Relaxed structures from a DFT study of one Ag atom on free-standing pristine monolayer 1H-TaS2

They can include metastable forms and reference structures, such as a clean host or a free molecule. Learned potentials proposed many of the starting structures, and made any amorphous part.

A slab (1 Ag, 32 S and 16 Ta atoms), relaxed in rev-vdW-DF2:
49
Lattice="13.3021 0 0 -6.6511 11.52 0 0 0 17" pbc="T T F"
S 1.669 0.966 6.13
S 8.305 0.965 6.128
S -1.664 6.72 6.131
S 4.986 6.711 6.131
S 4.986 0.976 6.172
S 11.635 0.978 6.208
S -0.009 3.843 6.167
S 3.334 3.835 6.166
S 6.636 3.835 6.17
S 9.981 3.841 6.161
S 1.656 6.726 6.169
S 8.314 6.724 6.17
S -3.33 9.599 6.168
S 0.002 9.597 6.162
S 3.307 9.595 6.206
S 6.664 9.593 6.201
Ta 0.06 1.917 7.722
Ta 3.3 1.911 7.73
Ta 6.682 1.904 7.73
Ta 9.912 1.923 7.723
Ta -1.669 4.829 7.72
Ta 1.679 4.789 7.721
Ta 4.984 4.825 7.73
Ta 8.304 4.783 7.721
Ta 3.359 7.631 7.722
Ta 6.616 7.636 7.722
Ta -3.296 7.665 7.72
Ta -0.029 7.672 7.72
Ta -4.967 10.612 7.722
Ta -1.655 10.574 7.722
Ta 1.63 10.614 7.723
Ta 4.992 10.557 7.711
S 1.667 0.965 9.326
S 4.985 0.971 9.285
S 8.306 0.964 9.33
S 11.636 1.027 9.279
S -0.006 3.848 9.277
S 3.329 3.838 9.291
S 6.639 3.837 9.286
S 9.977 3.846 9.284
S -1.665 6.72 9.31
S 1.654 6.721 9.276
S 4.986 6.713 9.326
S 8.316 6.719 9.274
S -3.324 9.599 9.276
S -0.004 9.597 9.284
S 3.265 9.57 9.28
S 6.708 9.567 9.285
Ag 4.982 10.564 10.872

A slab (1 Ag, 32 S and 16 Ta atoms), relaxed in rev-vdW-DF2:
49
Lattice="13.3021 0 0 -6.6511 11.52 0 0 0 17" pbc="T T F"
S -0.015 3.865 6.048
S 3.295 9.598 6.048
S 1.674 0.963 6.084
S 4.992 0.96 6.102
S 8.307 0.95 6.065
S 11.615 0.972 6.111
S 6.642 3.843 6.078
S 9.98 3.848 6.064
S 3.325 3.852 6.075
S -1.66 6.715 6.056
S 1.653 6.723 6.086
S 4.976 6.711 6.075
S 8.314 6.714 6.102
S -3.316 9.593 6.059
S 0.004 9.597 6.056
S 6.653 9.586 6.083
Ta 3.337 1.945 7.645
Ta 6.69 1.932 7.649
Ta 0.018 1.969 7.594
Ta 9.905 1.96 7.645
Ta -1.674 4.815 7.635
Ta 1.655 4.786 7.634
Ta 4.996 4.792 7.647
Ta 8.322 4.757 7.648
Ta -3.288 7.677 7.638
Ta -0.032 7.697 7.637
Ta 3.331 7.692 7.634
Ta 6.634 7.655 7.645
Ta -4.96 10.541 7.601
Ta -1.642 10.526 7.638
Ta 4.954 10.517 7.595
Ta 1.642 10.558 7.635
S 8.311 0.945 9.224
S 1.654 0.955 9.188
S 4.99 0.957 9.189
S 11.637 0.96 9.158
S -0.012 3.836 9.2
S 6.641 3.844 9.22
S 9.986 3.848 9.225
S 3.32 3.854 9.212
S -1.661 6.712 9.22
S 1.656 6.722 9.187
S 4.972 6.715 9.211
S 8.315 6.717 9.188
S -3.338 9.606 9.198
S 0.006 9.599 9.221
S 3.321 9.61 9.2
S 6.65 9.607 9.189
Ag 13.235 0.035 10.952

A slab (1 Ag, 32 S and 16 Ta atoms), relaxed in rev-vdW-DF2:
49
Lattice="13.3021 0 0 -6.6511 11.52 0 0 0 17" pbc="T T F"
S 6.589 9.617 6.05
S 1.607 0.992 6.116
S 4.971 0.981 6.08
S 8.284 0.981 6.104
S 11.599 0.97 6.063
S -0.029 3.869 6.062
S 3.28 3.885 6.05
S 6.623 3.871 6.07
S 9.933 3.864 6.075
S -1.696 6.734 6.104
S 1.634 6.734 6.057
S 4.948 6.743 6.09
S 8.273 6.728 6.071
S -3.352 9.605 6.079
S -0.024 9.614 6.059
S 3.298 9.618 6.055
Ta -0.107 1.981 7.643
Ta 3.321 1.985 7.595
Ta 6.625 1.971 7.645
Ta 9.984 1.957 7.647
Ta -1.692 4.773 7.646
Ta 1.619 4.831 7.634
Ta 4.957 4.798 7.633
Ta 8.286 4.815 7.646
Ta -3.383 7.679 7.645
Ta 0.004 7.698 7.636
Ta 3.262 7.719 7.636
Ta 6.636 7.71 7.633
Ta -5.047 10.53 7.595
Ta 1.651 10.547 7.636
Ta -1.671 10.564 7.601
Ta 4.939 10.581 7.634
S 1.628 0.98 9.154
S 4.951 0.973 9.192
S 8.283 0.978 9.185
S 11.603 0.965 9.223
S -0.023 3.869 9.223
S 3.282 3.857 9.198
S 6.617 3.873 9.216
S 9.933 3.865 9.22
S -1.694 6.737 9.184
S 1.633 6.731 9.217
S 4.95 6.741 9.181
S 8.268 6.732 9.215
S -3.355 9.626 9.193
S -0.045 9.626 9.196
S 3.3 9.62 9.219
S 6.614 9.629 9.198
Ag 3.22 0.062 10.95

A slab (32 S and 16 Ta atoms), relaxed in rev-vdW-DF2:
48
Lattice="13.3021 0 0 -6.6511 11.52 0 0 0 17" pbc="T T F"
S 1.663 0.963 6.926
S 4.985 0.965 6.936
S 8.309 0.963 6.926
S 11.637 0.967 6.941
S -0.005 3.843 6.939
S 3.325 3.84 6.932
S 6.645 3.84 6.934
S 9.976 3.842 6.938
S -1.666 6.721 6.931
S 1.658 6.723 6.941
S 4.986 6.717 6.926
S 8.313 6.722 6.941
S -3.329 9.6 6.939
S -0.002 9.6 6.938
S 3.318 9.599 6.939
S 6.655 9.598 6.937
Ta 0.016 1.916 8.5
Ta 3.32 1.921 8.5
Ta 6.658 1.917 8.5
Ta 9.961 1.918 8.5
Ta -1.665 4.807 8.502
Ta 1.672 4.793 8.501
Ta 4.986 4.803 8.5
Ta 8.305 4.791 8.501
Ta -3.319 7.678 8.501
Ta -0.008 7.679 8.502
Ta 3.338 7.67 8.5
Ta 6.637 7.672 8.5
Ta -4.988 10.576 8.5
Ta -1.661 10.569 8.501
Ta 1.659 10.574 8.5
Ta 4.99 10.558 8.496
S 1.663 0.963 10.074
S 4.985 0.966 10.066
S 8.309 0.962 10.074
S 11.637 0.964 10.057
S -0.005 3.842 10.062
S 3.326 3.84 10.069
S 6.644 3.84 10.067
S 9.976 3.841 10.064
S -1.666 6.721 10.072
S 1.659 6.723 10.061
S 4.986 6.718 10.074
S 8.312 6.722 10.06
S -3.329 9.601 10.062
S -0.001 9.601 10.064
S 3.32 9.6 10.058
S 6.653 9.599 10.06
